Relaxed structures: BaSrLa2Au8

In BaSrLa2Au8, every Au atom was replaced by Ag or Pt. Each began in the structure of BaSrLa2Au8, and the atoms and the lattice relaxed within its symmetry.

BaSrLa2Au8 (Immm), relaxed in BEEF-vdW (VASP):
{"group": "Immm", "cell": {"a": 4.875, "b": 8.51, "c": 15.641}, "sites": [["Au", "8l", 0, 0.3328, 0.1417], ["Au", "8l", 0, 0.3348, 0.3642], ["Ba", "2c", 0, 0, 0.5], ["La", "4i", 0, 0, 0.2483], ["Sr", "2a", 0, 0, 0]]}

BaSrLa2Ag8 (Immm), relaxed in PBEsol (our DFT code):
{"group": "Immm", "cell": {"a": 4.756, "b": 8.285, "c": 15.522}, "sites": [["Ag", "8l", 0, 0.3326, 0.1432], ["Ag", "8l", 0, 0.3349, 0.3605], ["Ba", "2c", 0, 0, 0.5], ["La", "4i", 0, 0, 0.249], ["Sr", "2a", 0, 0, 0]]}

BaSrLa2Ag8 (Immm), relaxed in HSE06 (our DFT code):
{"group": "Immm", "cell": {"a": 4.825, "b": 8.468, "c": 16.161}, "sites": [["Ag", "8l", 0, 0.3334, 0.1432], ["Ag", "8l", 0, 0.3353, 0.3613], ["Ba", "2c", 0, 0, 0.5], ["La", "4i", 0, 0, 0.248], ["Sr", "2a", 0, 0, 0]]}

BaSrLa2Pt8 (Immm), relaxed in PBEsol (our DFT code):
{"group": "Immm", "cell": {"a": 4.393, "b": 7.608, "c": 16.763}, "sites": [["Ba", "2c", 0, 0, 0.5], ["La", "4i", 0, 0, 0.249], ["Pt", "8l", 0, 0.3328, 0.1353], ["Pt", "8l", 0, 0.334, 0.3671], ["Sr", "2a", 0, 0, 0]]}

BaSrLa2Pt8 (Immm), relaxed in BEEF-vdW (VASP):
{"group": "Immm", "cell": {"a": 4.521, "b": 7.808, "c": 16.862}, "sites": [["Ba", "2c", 0, 0, 0.5], ["La", "4i", 0, 0, 0.2489], ["Pt", "8l", 0, 0.3322, 0.1357], ["Pt", "8l", 0, 0.3339, 0.3667], ["Sr", "2a", 0, 0, 0]]}

BaSrLa2Pt8 (Immm), relaxed in HSE06 (our DFT code):
{"group": "Immm", "cell": {"a": 4.389, "b": 7.734, "c": 16.972}, "sites": [["Ba", "2c", 0, 0, 0.5], ["La", "4i", 0, 0, 0.2489], ["Pt", "8l", 0, 0.3343, 0.1356], ["Pt", "8l", 0, 0.3362, 0.3671], ["Sr", "2a", 0, 0, 0]]}

BaSrLa2Pt8 (Immm), held on the lattice of BaSrLa2Au8, relaxed in r2SCAN (our DFT code):
{"group": "Immm", "cell": {"a": 4.715, "b": 8.405, "c": 15.627}, "sites": [["Ba", "2c", 0, 0, 0.5], ["La", "4i", 0, 0, 0.2495], ["Pt", "8l", 0, 0.3322, 0.1388], ["Pt", "8l", 0, 0.3389, 0.3633], ["Sr", "2a", 0, 0, 0]]}

BaSrLa2Pt8 (Immm), held on the lattice of BaSrLa2Au8, relaxed in PBEsol (our DFT code):
{"group": "Immm", "cell": {"a": 4.698, "b": 8.309, "c": 15.254}, "sites": [["Ba", "2c", 0, 0, 0.5], ["La", "4i", 0, 0, 0.2496], ["Pt", "8l", 0, 0.3325, 0.1405], ["Pt", "8l", 0, 0.3374, 0.3614], ["Sr", "2a", 0, 0, 0]]}

BaSrLa2Pt8 (Immm), held on the lattice of BaSrLa2Au8, relaxed in HSE06 (our DFT code):
{"group": "Immm", "cell": {"a": 4.646, "b": 8.573, "c": 15.779}, "sites": [["Ba", "2c", 0, 0, 0.5], ["La", "4i", 0, 0, 0.2494], ["Pt", "8l", 0, 0.3364, 0.1406], ["Pt", "8l", 0, 0.3418, 0.3617], ["Sr", "2a", 0, 0, 0]]}
